Relaxed structures from a DFT study of Y in place of Hf paired with a vacancy of O at the 180° domain wall on (100) in polar orthorhombic (Pca21) Hf0.5Zr0.5O2

They can include metastable forms and reference structures, such as a clean host or a free molecule. Learned potentials proposed many of the starting structures, and made any amorphous part.

The defect with the wall at one place (Hf31O127YZr32, charge +1), relaxed in r2SCAN+rVV10:
191
Lattice="5.0629 5.039 0 -5.0629 5.039 0 -0.0854 -0.0874 41.9046" pbc="T T T"
Hf -4.944 4.938 0.181
Hf 0.119 4.934 0.183
O -2.825 5.784 0.58
O 2.243 5.781 0.581
O -1.218 3.436 1.252
O -1.218 8.473 1.25
O 1.297 3.595 1.362
O 1.297 8.633 1.36
O -0.469 0.807 1.919
O -0.471 5.848 1.916
Zr -2.415 4.911 2.46
Zr 2.649 4.912 2.461
Hf 0.074 2.573 2.791
Hf 0.074 7.613 2.79
O -3.1 6.661 3.222
O 1.963 6.661 3.221
O 3.896 3.949 3.853
O -1.167 3.95 3.853
O -3.72 3.935 3.989
O 1.343 3.935 3.99
O -0.596 1.572 4.509
O -0.596 6.611 4.508
Zr -2.455 2.566 5.068
Zr -2.454 7.604 5.068
Hf 0.076 4.905 5.405
Hf 0.076 9.944 5.405
O -3.147 5.88 5.873
O 1.916 5.88 5.873
O -1.187 3.536 6.456
O -1.187 8.575 6.456
O 1.329 3.54 6.617
O 1.329 8.579 6.617
O -0.614 0.869 7.132
O -0.614 5.908 7.132
Zr -2.467 4.917 7.687
Zr 2.596 4.917 7.687
Hf 0.059 2.573 8.021
Hf 0.059 7.612 8.021
O -3.164 6.638 8.504
O 1.898 6.638 8.504
O -1.201 3.941 9.075
O 3.861 3.941 9.075
O -3.75 3.944 9.236
O 1.313 3.944 9.237
O -0.627 1.574 9.761
O -0.627 6.613 9.761
Zr -2.484 2.566 10.305
Zr 2.578 2.566 10.304
Hf 0.047 4.908 10.639
Hf 0.047 9.947 10.639
O -3.173 5.879 11.125
O 1.89 5.879 11.125
O -1.217 3.545 11.698
O -1.217 8.584 11.698
O 1.297 3.534 11.849
O 1.297 8.573 11.848
O -0.626 0.862 12.403
O -0.626 5.901 12.403
Zr -2.498 4.917 12.92
Zr 2.565 4.917 12.92
Hf 0.036 2.58 13.255
Hf 0.036 7.619 13.255
O -3.156 6.671 13.727
O 1.906 6.671 13.727
O -1.24 3.925 14.326
O 3.822 3.925 14.326
O -3.79 3.975 14.438
O 1.273 3.975 14.439
O -0.55 1.624 15.079
O -0.55 6.663 15.08
Zr -2.524 2.564 15.526
Zr 2.539 2.564 15.527
Hf 0.049 4.895 15.854
Hf 0.048 9.934 15.854
O -2.907 5.748 16.241
O 2.156 5.747 16.241
O 1.172 3.34 17.007
O -1.345 3.671 16.997
O 1.172 8.379 17.004
O -1.345 8.709 16.996
O 0.149 0.738 17.727
O 0.15 5.775 17.728
Zr -2.745 4.913 18.135
Zr 2.317 4.913 18.135
Hf -0.187 2.579 18.459
Hf -0.187 7.618 18.457
O -2.158 6.711 18.881
O 2.903 6.712 18.879
O -3.985 3.989 19.556
O 1.078 3.991 19.565
O -1.44 3.943 19.684
O 3.623 3.944 19.677
O 0.443 1.629 20.24
O 0.441 6.667 20.242
Zr 2.331 2.59 20.731
Zr 2.329 7.629 20.731
Hf -0.192 4.926 21.07
Hf 4.871 4.926 21.065
O -2.053 5.893 21.559
O 3.008 5.89 21.556
O 1.063 8.602 22.142
O 1.065 3.56 22.166
O -1.453 3.56 22.315
O -1.452 8.589 22.299
O 0.475 0.895 22.839
O 0.48 5.92 22.848
Zr -2.733 4.936 23.345
Zr 2.341 4.94 23.344
Hf -0.19 2.607 23.692
Hf -0.193 7.631 23.683
O -2.034 6.649 24.217
O 3.031 6.664 24.2
O -4.009 3.954 24.726
O 1.068 3.974 24.801
O 3.608 3.985 24.89
O -1.456 3.981 24.957
O 0.502 1.606 25.465
O 0.458 6.64 25.509
Zr 2.351 2.586 25.955
Zr 2.333 7.64 25.963
Hf 4.85 4.955 26.27
Hf -0.179 4.9 26.358
O -1.974 5.96 26.947
O 3.042 5.973 26.859
O 1.096 8.696 27.295
O 3.542 3.642 27.431
O 1.058 3.453 27.451
O -1.463 3.555 27.602
O 0.419 0.82 28.167
O 0.541 5.768 28.151
Zr -2.767 4.889 28.629
Zr 2.357 4.939 28.602
Y -0.281 7.62 28.764
Hf -0.186 2.584 28.951
O 2.943 6.657 29.534
O -2.098 6.56 29.581
O 1.066 4.029 30.136
O 1.091 8.785 30.135
O -1.421 3.94 30.223
O 3.592 3.952 30.213
O 0.469 1.603 30.746
Zr -2.57 2.616 31.33
Zr 2.368 2.554 31.263
Hf -0.148 9.917 31.57
Hf -0.181 4.726 31.709
O -1.915 5.881 32.128
O 3.104 5.883 32.101
O 1.122 3.5 32.748
O 1.153 8.588 32.669
O -1.363 3.517 32.847
O -1.381 8.579 32.811
O 0.636 6.04 33.051
O 0.552 0.85 33.346
Zr -2.687 4.949 33.932
Zr 2.44 4.913 33.89
Hf -0.109 7.627 34.219
Hf -0.095 2.528 34.302
O -1.937 6.643 34.711
O 3.117 6.63 34.718
O -3.927 3.932 35.292
O 1.146 3.956 35.284
O -1.376 3.935 35.438
O 3.703 3.947 35.422
O 0.58 6.566 35.878
O 0.599 1.554 35.978
Zr -2.648 2.563 36.528
Zr 2.437 2.582 36.537
Hf -0.112 4.904 36.865
Hf -0.111 9.938 36.882
O -1.954 5.882 37.328
O 3.107 5.872 37.328
O 1.147 3.539 37.904
O 1.142 8.57 37.9
O -1.376 3.525 38.033
O -1.372 8.566 38.035
O 0.523 0.838 38.625
O 0.531 5.895 38.596
Zr -2.621 4.904 39.148
Zr 2.439 4.907 39.149
Hf -0.147 2.571 39.479
Hf -0.144 7.61 39.485
O -2.101 6.709 39.914
O 2.957 6.712 39.911
O -3.842 3.852 40.533
O 1.218 3.853 40.531
O -1.297 4.068 40.631
O 3.765 4.067 40.631
O 0.181 1.661 41.272
O 0.193 6.691 41.266
Zr -2.634 2.52 41.761
Zr 2.425 2.522 41.761

The defect with the wall at one place (Hf31O127YZr32, charge +1), relaxed in r2SCAN+rVV10:
191
Lattice="5.0629 5.039 0 -5.0629 5.039 0 -0.0854 -0.0874 41.9046" pbc="T T T"
Hf -4.939 4.941 0.142
Hf 0.125 4.941 0.142
O -2.803 5.792 0.575
O 2.261 5.792 0.575
O -1.209 3.436 1.245
O -1.209 8.475 1.242
O 1.308 3.603 1.353
O 1.308 8.64 1.351
O -0.448 0.807 1.915
O -0.449 5.845 1.916
Zr -2.394 4.915 2.418
Zr 2.669 4.916 2.418
Hf 0.094 7.617 2.75
Hf 0.094 2.579 2.752
O -3.076 6.665 3.221
O 1.986 6.665 3.223
O -1.142 3.953 3.846
O 3.921 3.951 3.837
O -3.693 3.945 3.978
O 1.369 3.944 3.985
O -0.566 1.581 4.508
O -0.564 6.618 4.51
Zr -2.424 2.57 5.025
Zr -2.422 7.609 5.025
Hf -4.954 4.91 5.364
Hf 0.109 4.91 5.369
O -3.111 5.886 5.874
O 1.949 5.889 5.877
O -1.147 8.587 6.431
O -1.149 3.546 6.455
O 1.369 3.543 6.616
O 1.368 8.572 6.599
O -0.569 0.885 7.131
O -0.575 5.91 7.14
Zr -2.428 4.925 7.643
Zr 2.646 4.921 7.644
Hf 0.103 2.591 7.991
Hf 0.108 7.614 7.981
O -3.125 6.645 8.507
O 1.943 6.63 8.523
O 3.925 3.938 9.021
O -1.153 3.958 9.097
O -3.694 3.969 9.191
O 1.371 3.966 9.257
O -0.593 1.589 9.761
O -0.549 6.624 9.804
Zr -2.438 2.572 10.255
Zr -2.419 7.625 10.262
Hf -4.936 4.942 10.568
Hf 0.094 4.887 10.655
O 1.886 5.947 11.246
O -3.133 5.96 11.16
O -1.182 8.685 11.591
O -1.144 3.441 11.749
O -3.628 3.628 11.732
O 1.377 3.542 11.902
O -0.629 5.759 12.443
O -0.506 0.81 12.465
Zr -2.443 4.928 12.9
Zr 2.681 4.88 12.928
Y 0.192 7.61 13.064
Hf 0.1 2.573 13.249
O -3.028 6.647 13.834
O 2.01 6.55 13.88
O -1.152 4.021 14.433
O -1.178 8.778 14.433
O -3.679 3.943 14.514
O 1.335 3.931 14.523
O -0.559 1.596 15.043
Zr -2.456 2.545 15.563
Zr 2.483 2.609 15.632
Hf 0.06 9.911 15.869
Hf 0.093 4.72 16.005
O -3.198 5.88 16.404
O 1.822 5.878 16.429
O -1.211 3.496 17.045
O -1.243 8.586 16.968
O 1.275 3.515 17.147
O 1.293 8.576 17.114
O -0.729 6.039 17.341
O -0.646 0.848 17.64
Zr -2.529 4.912 18.189
Zr 2.597 4.949 18.233
Hf 0.017 7.623 18.515
Hf 0.003 2.525 18.598
O -3.212 6.625 19.018
O 1.842 6.638 19.012
O 3.838 3.93 19.589
O -1.234 3.954 19.581
O -3.792 3.941 19.726
O 1.287 3.928 19.743
O -0.68 6.559 20.164
O -0.699 1.547 20.264
Zr -2.53 2.58 20.84
Zr 2.558 2.559 20.83
Hf 0.023 4.903 21.16
Hf 0.022 9.939 21.176
O -3.208 5.879 21.628
O 1.852 5.89 21.628
O -1.233 3.534 22.198
O -1.228 8.567 22.195
O 1.283 3.54 22.359
O 1.28 8.581 22.361
O -0.656 0.868 22.885
O -0.665 5.925 22.855
Zr -2.507 4.917 23.455
Zr 2.552 4.914 23.452
Hf 0.029 2.57 23.785
Hf 0.027 7.607 23.791
O -3.187 6.646 24.246
O 1.872 6.642 24.247
O -1.227 3.945 24.817
O 3.833 3.942 24.82
O -3.777 3.945 24.974
O 1.285 3.945 24.974
O -0.634 1.583 25.525
O -0.637 6.615 25.518
Zr -2.5 2.574 26.072
Zr 2.56 2.575 26.072
Hf -5.023 4.912 26.405
Hf 0.04 4.91 26.406
O -3.15 5.855 26.847
O 1.913 5.855 26.848
O -1.233 3.563 27.447
O -1.232 8.601 27.446
O 1.281 3.519 27.567
O 1.282 8.558 27.566
O -0.534 0.829 28.203
O -0.534 5.869 28.202
Zr -2.508 4.926 28.679
Zr 2.556 4.926 28.68
Hf 0.071 2.594 29.006
Hf 0.071 7.634 29.005
O -2.885 6.784 29.363
O 2.178 6.784 29.363
O -1.32 3.821 30.118
O 3.743 3.82 30.118
O -3.867 4.15 30.134
O 1.196 4.149 30.134
O 0.177 1.714 30.854
O 0.178 6.753 30.853
Zr -2.709 2.575 31.287
Zr 2.354 2.575 31.287
Hf -0.154 4.912 31.611
Hf 4.909 4.912 31.611
O -2.124 5.814 31.996
O 2.939 5.814 31.996
O 1.117 3.5 32.691
O 1.118 8.539 32.691
O -1.4 3.548 32.802
O -1.4 8.587 32.802
O 0.482 0.825 33.364
O 0.482 5.864 33.364
Zr -2.687 4.901 33.883
Zr 2.376 4.901 33.883
Hf -0.147 2.567 34.219
Hf -0.147 7.606 34.219
O -2.01 6.644 34.672
O 3.053 6.644 34.672
O -3.946 3.937 35.284
O 1.117 3.937 35.284
O -1.398 3.937 35.425
O 3.665 3.937 35.425
O 0.525 1.575 35.968
O 0.526 6.614 35.968
Zr -2.67 2.561 36.496
Zr 2.393 2.561 36.496
Hf -0.131 4.898 36.837
Hf -0.13 9.937 36.837
O -1.986 5.865 37.312
O 3.077 5.865 37.312
O 1.133 3.538 37.901
O 1.133 8.577 37.901
O -1.389 3.516 38.025
O -1.389 8.555 38.025
O 0.508 0.834 38.617
O 0.508 5.873 38.617
Zr -2.633 4.903 39.107
Zr 2.43 4.903 39.107
Hf -0.148 2.571 39.444
Hf -0.148 7.61 39.444
O -2.104 6.707 39.904
O 2.959 6.707 39.904
O -3.845 3.856 40.527
O 1.217 3.856 40.527
O -1.302 4.065 40.625
O 3.76 4.065 40.624
O 0.193 1.664 41.264
O 0.194 6.702 41.264
Zr -2.627 2.529 41.719
Zr 2.435 2.529 41.719

The defect with the wall at one place (Hf31O127YZr32, charge +1), relaxed in r2SCAN+rVV10:
191
Lattice="5.0629 5.039 0 -5.0629 5.039 0 -0.0854 -0.0874 41.9046" pbc="T T T"
Hf -4.957 4.943 0.169
Hf 0.106 4.943 0.168
O -2.832 5.788 0.578
O 2.231 5.788 0.578
O -1.234 3.439 1.249
O -1.233 8.478 1.249
O 1.282 3.602 1.358
O 1.282 8.64 1.358
O -0.482 0.811 1.916
O -0.482 5.85 1.916
Zr -2.427 4.916 2.446
Zr 2.635 4.916 2.446
Hf 0.059 2.579 2.777
Hf 0.059 7.618 2.777
O -3.114 6.665 3.22
O 1.949 6.666 3.22
O -1.182 3.953 3.849
O 3.881 3.953 3.849
O -3.734 3.941 3.986
O 1.329 3.941 3.986
O -0.61 1.578 4.507
O -0.61 6.617 4.507
Zr -2.469 2.569 5.053
Zr -2.469 7.608 5.053
Hf 0.061 4.908 5.391
Hf 0.061 9.947 5.391
O -3.162 5.885 5.872
O 1.901 5.885 5.872
O -1.202 3.541 6.452
O -1.202 8.58 6.452
O 1.314 3.542 6.613
O 1.314 8.581 6.612
O -0.629 0.872 7.131
O -0.629 5.911 7.131
Zr -2.482 4.921 7.672
Zr 2.581 4.921 7.672
Hf 0.044 2.578 8.007
Hf 0.044 7.617 8.007
O -3.18 6.641 8.503
O 1.883 6.641 8.503
O -1.217 3.943 9.071
O 3.846 3.943 9.071
O -3.765 3.95 9.232
O 1.298 3.949 9.233
O -0.642 1.579 9.76
O -0.642 6.617 9.76
Zr -2.499 2.569 10.289
Zr 2.564 2.569 10.289
Hf 0.032 4.911 10.626
Hf 0.032 9.949 10.625
O -3.188 5.883 11.125
O 1.876 5.883 11.125
O -1.231 3.549 11.695
O -1.232 8.588 11.694
O 1.284 3.537 11.846
O 1.283 8.574 11.843
O -0.64 0.864 12.403
O -0.639 5.903 12.404
Zr -2.512 4.92 12.906
Zr 2.552 4.92 12.905
Hf 0.023 2.584 13.242
Hf 0.022 7.624 13.242
O -3.167 6.674 13.725
O 1.891 6.673 13.726
O -1.253 3.929 14.325
O 3.808 3.925 14.323
O -3.804 3.982 14.431
O 1.26 3.977 14.438
O -0.561 1.63 15.075
O -0.563 6.664 15.083
Zr -2.534 2.567 15.509
Zr 2.526 2.565 15.515
Hf 0.04 4.899 15.843
Hf 0.028 9.935 15.841
O 2.156 5.746 16.234
O -2.926 5.753 16.243
O 1.163 3.342 17.017
O -1.355 3.678 17
O 1.16 8.378 16.988
O -1.355 8.698 16.992
O 0.123 0.751 17.722
O 0.162 5.769 17.736
Zr -2.763 4.905 18.117
Zr 2.305 4.918 18.123
Hf -0.195 7.611 18.447
Hf -0.202 2.59 18.453
O -2.16 6.691 18.893
O 2.885 6.722 18.876
O -4.009 3.982 19.516
O 1.073 3.999 19.595
O 3.609 3.957 19.637
O -1.453 3.956 19.704
O 0.443 1.636 20.244
O 0.399 6.67 20.292
Zr 2.334 2.582 20.707
Zr 2.316 7.642 20.717
Hf 4.84 4.946 21.021
Hf -0.191 4.894 21.11
O 3.004 5.951 21.579
O -2.014 5.935 21.67
O 1.089 8.689 22.059
O 1.056 3.445 22.217
O 3.535 3.634 22.182
O -1.469 3.546 22.351
O 0.391 0.809 22.923
O 0.516 5.756 22.909
Zr -2.777 4.885 23.378
Zr 2.345 4.933 23.35
Y -0.284 7.621 23.519
Hf -0.191 2.582 23.702
O -2.122 6.567 24.316
O 2.923 6.658 24.278
O 1.063 4.029 24.891
O 1.086 8.79 24.889
O -1.426 3.941 24.972
O 3.587 3.95 24.966
O 0.458 1.607 25.5
Zr 2.362 2.553 26.013
Zr -2.574 2.616 26.08
Hf -0.153 9.918 26.322
Hf -0.183 4.725 26.458
O -1.914 5.884 26.873
O 3.103 5.886 26.854
O 1.152 8.589 27.419
O 1.121 3.5 27.499
O -1.366 3.52 27.599
O -1.384 8.582 27.565
O 0.635 6.041 27.797
O 0.556 0.851 28.093
Zr 2.438 4.917 28.641
Zr -2.688 4.953 28.683
Hf -0.108 7.628 28.967
Hf -0.093 2.53 29.05
O -1.932 6.642 29.462
O 3.123 6.629 29.47
O -3.928 3.934 30.04
O 1.145 3.958 30.034
O -1.377 3.932 30.195
O 3.702 3.944 30.179
O 0.59 6.563 30.615
O 0.61 1.551 30.715
Zr -2.647 2.562 31.282
Zr 2.44 2.583 31.292
Hf -0.112 4.907 31.611
Hf -0.111 9.943 31.628
O -1.939 5.894 32.081
O 3.121 5.884 32.081
O 1.144 3.537 32.65
O 1.139 8.57 32.646
O -1.373 3.544 32.813
O -1.37 8.584 32.815
O 0.572 0.872 33.333
O 0.581 5.929 33.303
Zr -2.642 4.915 33.905
Zr 2.418 4.919 33.907
Hf -0.117 2.571 34.238
Hf -0.115 7.608 34.243
O -1.953 6.638 34.703
O 3.106 6.642 34.703
O -3.922 3.942 35.271
O 1.138 3.945 35.269
O -1.375 3.944 35.433
O 3.688 3.944 35.433
O 0.559 1.574 35.962
O 0.563 6.606 35.956
Zr -2.649 2.573 36.523
Zr 2.411 2.572 36.523
Hf -0.12 4.911 36.862
Hf -0.12 9.952 36.861
O -1.97 5.878 37.324
O 3.092 5.877 37.324
O 1.137 3.547 37.899
O 1.137 8.586 37.898
O -1.384 3.53 38.033
O -1.384 8.568 38.033
O 0.513 0.848 38.619
O 0.513 5.888 38.617
Zr -2.634 4.909 39.137
Zr 2.429 4.909 39.136
Hf -0.156 2.577 39.47
Hf -0.156 7.616 39.469
O -2.113 6.716 39.91
O 2.95 6.716 39.91
O -3.856 3.859 40.53
O 1.206 3.859 40.53
O -1.312 4.072 40.631
O 3.751 4.072 40.631
O 0.177 1.666 41.269
O 0.178 6.704 41.268
Zr -2.65 2.527 41.748
Zr 2.413 2.527 41.748

The defect with the wall at one place (Hf31O127YZr32, charge +1), relaxed in r2SCAN+rVV10:
191
Lattice="5.0629 5.039 0 -5.0629 5.039 0 -0.0854 -0.0874 41.9046" pbc="T T T"
Hf -4.954 4.944 0.168
Hf 0.109 4.944 0.168
O -2.831 5.79 0.577
O 2.233 5.79 0.578
O -1.23 3.442 1.249
O -1.23 8.48 1.249
O 1.286 3.603 1.358
O 1.286 8.642 1.358
O -0.479 0.813 1.916
O -0.479 5.853 1.915
Zr -2.424 4.919 2.446
Zr 2.639 4.919 2.446
Hf 0.064 2.581 2.777
Hf 0.063 7.62 2.777
O -3.11 6.668 3.221
O 1.953 6.668 3.221
O -1.177 3.956 3.849
O 3.886 3.956 3.849
O -3.73 3.944 3.987
O 1.333 3.944 3.987
O -0.606 1.581 4.507
O -0.606 6.62 4.507
Zr -2.464 2.572 5.054
Zr -2.464 7.612 5.054
Hf 0.066 4.912 5.391
Hf 0.066 9.951 5.391
O -3.158 5.89 5.873
O 1.905 5.89 5.873
O -1.197 3.546 6.452
O -1.197 8.585 6.452
O 1.32 3.548 6.615
O 1.32 8.586 6.615
O -0.625 0.877 7.13
O -0.625 5.916 7.13
Zr -2.476 4.926 7.674
Zr 2.587 4.926 7.674
Hf 0.049 2.582 8.008
Hf 0.049 7.621 8.008
O -3.177 6.644 8.506
O 1.885 6.644 8.506
O -1.21 3.948 9.071
O 3.852 3.948 9.07
O -3.758 3.953 9.238
O 1.305 3.952 9.239
O -0.642 1.581 9.755
O -0.642 6.62 9.755
Zr -2.492 2.574 10.293
Zr 2.571 2.574 10.292
Hf 0.036 4.917 10.627
Hf 0.036 9.957 10.626
O -3.192 5.896 11.132
O 1.872 5.895 11.132
O -1.225 3.556 11.695
O -1.225 8.595 11.693
O 1.29 3.548 11.86
O 1.29 8.585 11.857
O -0.651 0.881 12.386
O -0.65 5.92 12.386
Zr -2.507 4.931 12.91
Zr 2.556 4.931 12.909
Hf 0.025 2.587 13.248
Hf 0.023 7.628 13.244
O -3.194 6.656 13.753
O 1.864 6.656 13.752
O -1.239 3.951 14.321
O 3.824 3.95 14.318
O -3.789 3.969 14.467
O 1.277 3.963 14.475
O -0.648 1.599 15.03
O -0.649 6.638 15.031
Zr -2.521 2.582 15.524
Zr 2.547 2.584 15.527
Hf 0.018 4.92 15.863
Hf 0.012 9.955 15.864
O 1.89 5.866 16.347
O -3.184 5.872 16.355
O -1.26 8.621 16.946
O -1.259 3.575 16.953
O 1.249 8.555 17.048
O 1.256 3.53 17.074
O -0.58 0.855 17.714
O -0.559 5.871 17.706
Zr -2.54 4.934 18.122
Zr 2.516 4.948 18.139
Hf 0.034 2.617 18.468
Hf 0.021 7.645 18.47
O -2.904 6.789 18.866
O 2.103 6.796 18.869
O -1.358 3.842 19.635
O 3.703 3.851 19.593
O -3.916 4.182 19.585
O 1.164 4.168 19.668
O 0.161 1.753 20.367
O 0.1 6.77 20.401
Zr 2.305 2.583 20.741
Zr 2.304 7.662 20.733
Hf 4.848 4.95 21.038
Hf -0.194 4.906 21.118
O 2.882 5.905 21.528
O -2.147 5.863 21.613
O 1.096 8.651 22.09
O 3.543 3.645 22.18
O 1.074 3.416 22.253
O -1.456 3.546 22.346
O 0.339 0.77 22.948
O 0.456 5.716 22.939
Zr 2.328 4.923 23.35
Zr -2.786 4.864 23.386
Y -0.289 7.617 23.522
Hf -0.196 2.57 23.704
O -2.162 6.576 24.285
O 2.892 6.66 24.264
O 1.058 4.022 24.901
O 1.077 8.785 24.899
O -1.433 3.932 24.969
O 3.578 3.941 24.965
O 0.438 1.605 25.509
Zr 2.351 2.546 26.009
Zr -2.581 2.607 26.08
Hf -0.162 9.908 26.323
Hf -0.187 4.715 26.459
O 3.091 5.876 26.849
O -1.921 5.877 26.86
O 1.147 8.578 27.423
O 1.116 3.489 27.502
O -1.372 3.513 27.598
O -1.39 8.575 27.565
O 0.626 6.03 27.801
O 0.549 0.841 28.094
Zr 2.432 4.909 28.642
Zr -2.693 4.945 28.681
Hf -0.112 7.622 28.967
Hf -0.098 2.522 29.051
O -1.938 6.635 29.458
O 3.117 6.621 29.469
O -3.931 3.929 30.04
O 1.14 3.953 30.035
O -1.381 3.925 30.194
O 3.698 3.937 30.179
O 0.585 6.558 30.615
O 0.606 1.546 30.715
Zr -2.651 2.557 31.281
Zr 2.436 2.577 31.291
Hf -0.115 4.901 31.611
Hf -0.115 9.937 31.628
O -1.943 5.889 32.08
O 3.118 5.878 32.08
O 1.141 3.532 32.65
O 1.136 8.565 32.646
O -1.376 3.539 32.812
O -1.373 8.579 32.815
O 0.569 0.867 33.332
O 0.578 5.924 33.302
Zr -2.643 4.912 33.904
Zr 2.416 4.915 33.907
Hf -0.119 2.567 34.237
Hf -0.116 7.604 34.243
O -1.954 6.635 34.702
O 3.105 6.638 34.702
O -3.923 3.939 35.271
O 1.137 3.942 35.269
O -1.375 3.941 35.432
O 3.687 3.941 35.432
O 0.559 1.571 35.961
O 0.562 6.604 35.955
Zr -2.65 2.571 36.523
Zr 2.411 2.57 36.522
Hf -0.12 4.908 36.861
Hf -0.12 9.949 36.86
O -1.97 5.876 37.323
O 3.093 5.875 37.323
O 1.138 3.546 37.898
O 1.138 8.585 37.898
O -1.383 3.528 38.032
O -1.384 8.566 38.032
O 0.513 0.846 38.618
O 0.513 5.886 38.616
Zr -2.633 4.909 39.136
Zr 2.431 4.909 39.136
Hf -0.155 2.576 39.469
Hf -0.155 7.616 39.469
O -2.113 6.716 39.909
O 2.95 6.716 39.909
O -3.854 3.859 40.53
O 1.209 3.859 40.53
O -1.309 4.072 40.63
O 3.754 4.072 40.63
O 0.176 1.666 41.269
O 0.177 6.705 41.268
Zr -2.646 2.529 41.747
Zr 2.417 2.529 41.748

The defect with the wall at one place (Hf31O127YZr32, charge +1), relaxed in r2SCAN+rVV10:
191
Lattice="5.0629 5.039 0 -5.0629 5.039 0 -0.0854 -0.0874 41.9046" pbc="T T T"
Hf -4.941 4.924 0.169
Hf 0.122 4.924 0.169
O -2.817 5.77 0.578
O 2.245 5.77 0.578
O -1.219 3.422 1.249
O -1.219 8.461 1.25
O 1.298 3.583 1.359
O 1.298 8.622 1.359
O -0.468 0.793 1.916
O -0.468 5.832 1.916
Zr -2.414 4.9 2.446
Zr 2.649 4.9 2.446
Hf 0.072 2.562 2.777
Hf 0.072 7.601 2.777
O -3.102 6.649 3.221
O 1.961 6.649 3.221
O -1.17 3.937 3.849
O 3.893 3.937 3.849
O -3.723 3.925 3.988
O 1.34 3.925 3.988
O -0.6 1.562 4.507
O -0.6 6.601 4.507
Zr -2.458 2.554 5.054
Zr -2.458 7.593 5.054
Hf 0.07 4.894 5.392
Hf 0.07 9.933 5.392
O -3.156 5.873 5.874
O 1.907 5.873 5.874
O -1.194 3.529 6.452
O -1.194 8.568 6.452
O 1.322 3.531 6.618
O 1.323 8.569 6.618
O -0.625 0.861 7.129
O -0.625 5.9 7.129
Zr -2.475 4.91 7.675
Zr 2.588 4.91 7.675
Hf 0.048 2.565 8.008
Hf 0.048 7.604 8.008
O -3.181 6.625 8.508
O 1.882 6.625 8.508
O -1.212 3.931 9.071
O 3.851 3.931 9.07
O -3.76 3.935 9.243
O 1.303 3.935 9.243
O -0.649 1.564 9.752
O -0.649 6.603 9.753
Zr -2.496 2.557 10.294
Zr 2.567 2.557 10.294
Hf 0.029 4.902 10.627
Hf 0.029 9.941 10.626
O -3.205 5.884 11.136
O 1.858 5.885 11.136
O -1.233 3.542 11.694
O -1.233 8.581 11.692
O 1.283 3.536 11.869
O 1.283 8.574 11.868
O -0.67 0.871 12.377
O -0.67 5.909 12.378
Zr -2.517 4.918 12.914
Zr 2.546 4.919 12.913
Hf 0.008 2.573 13.246
Hf 0.008 7.611 13.246
O -3.225 6.631 13.762
O 1.837 6.63 13.765
O -1.253 3.935 14.319
O 3.81 3.933 14.313
O -3.801 3.944 14.491
O 1.262 3.944 14.496
O -0.693 1.569 15.003
O -0.69 6.608 15.007
Zr -2.537 2.563 15.532
Zr 2.527 2.563 15.533
Hf -0.011 4.907 15.869
Hf -0.012 9.947 15.864
O -3.244 5.888 16.386
O 1.815 5.893 16.393
O -1.274 3.552 16.947
O -1.272 8.593 16.93
O 1.241 3.538 17.121
O 1.241 8.569 17.111
O -0.706 0.886 17.633
O -0.711 5.914 17.644
Zr -2.562 4.926 18.146
Zr 2.51 4.924 18.151
Hf -0.031 2.586 18.495
Hf -0.026 7.614 18.487
O -3.261 6.645 19.011
O 1.797 6.627 19.038
O 3.783 3.929 19.529
O -1.294 3.948 19.578
O -3.844 3.977 19.703
O 1.232 3.974 19.747
O -0.728 1.578 20.281
O -0.701 6.631 20.331
Zr -2.584 2.588 20.769
Zr 2.494 2.584 20.761
Hf -0.05 4.886 21.147
Hf -0.023 9.962 21.087
O -3.3 5.939 21.665
O 1.752 5.97 21.775
O -1.357 8.714 22.114
O -1.287 3.463 22.194
O 1.239 3.547 22.322
O 1.261 8.634 22.258
O -0.655 5.668 23.017
O -0.728 0.828 23.079
Zr -2.549 4.889 23.393
Zr 2.452 4.921 23.427
Y -0.062 7.635 23.616
Hf 0.094 2.538 23.697
O -2.887 6.788 24.098
O 1.678 6.532 24.584
O -1.339 3.656 24.856
O -3.848 4.127 24.939
O 1.151 4.063 24.914
O 3.68 3.786 24.999
O 0.241 1.707 25.635
Zr 2.309 2.527 26.03
Zr -2.621 2.585 26.084
Hf -0.13 9.93 26.347
Hf -0.115 4.713 26.396
O -1.813 5.872 26.597
O 3.09 5.852 26.846
O 1.17 8.527 27.427
O 1.158 3.48 27.5
O -1.326 3.565 27.602
O -1.355 8.581 27.601
O 0.619 5.963 27.855
O 0.665 0.844 28.075
Zr 2.453 4.893 28.642
Zr -2.642 4.888 28.683
Hf -0.067 2.516 29.03
Hf -0.086 7.587 28.961
O -1.906 6.594 29.409
O 3.162 6.605 29.457
O -3.886 3.914 30.023
O 1.168 3.925 30.033
O -1.346 3.896 30.207
O 3.728 3.895 30.197
O 0.62 6.544 30.631
O 0.631 1.523 30.702
Zr -2.617 2.532 31.283
Zr 2.458 2.55 31.287
Hf -0.081 4.881 31.61
Hf -0.086 9.916 31.622
O -1.912 5.866 32.068
O 3.149 5.856 32.079
O 1.173 3.508 32.645
O 1.166 8.545 32.638
O -1.346 3.52 32.817
O -1.345 8.558 32.82
O 0.598 0.847 33.327
O 0.607 5.899 33.307
Zr -2.618 4.889 33.902
Zr 2.445 4.889 33.908
Hf -0.093 2.543 34.237
Hf -0.091 7.581 34.239
O -1.929 6.611 34.7
O 3.132 6.613 34.702
O -3.899 3.916 35.266
O 1.161 3.918 35.267
O -1.352 3.918 35.434
O 3.711 3.916 35.435
O 0.584 1.547 35.961
O 0.585 6.582 35.956
Zr -2.628 2.549 36.522
Zr 2.433 2.547 36.523
Hf -0.099 4.887 36.86
Hf -0.099 9.927 36.86
O -1.949 5.854 37.324
O 3.114 5.853 37.324
O 1.157 3.524 37.897
O 1.157 8.563 37.896
O -1.364 3.506 38.033
O -1.365 8.545 38.033
O 0.532 0.825 38.619
O 0.532 5.865 38.618
Zr -2.615 4.888 39.136
Zr 2.448 4.888 39.136
Hf -0.138 2.555 39.469
Hf -0.138 7.594 39.469
O -2.097 6.695 39.91
O 2.966 6.695 39.91
O -3.839 3.838 40.529
O 1.224 3.839 40.529
O -1.294 4.051 40.63
O 3.768 4.051 40.63
O 0.192 1.646 41.27
O 0.192 6.685 41.269
Zr -2.633 2.508 41.747
Zr 2.43 2.508 41.747
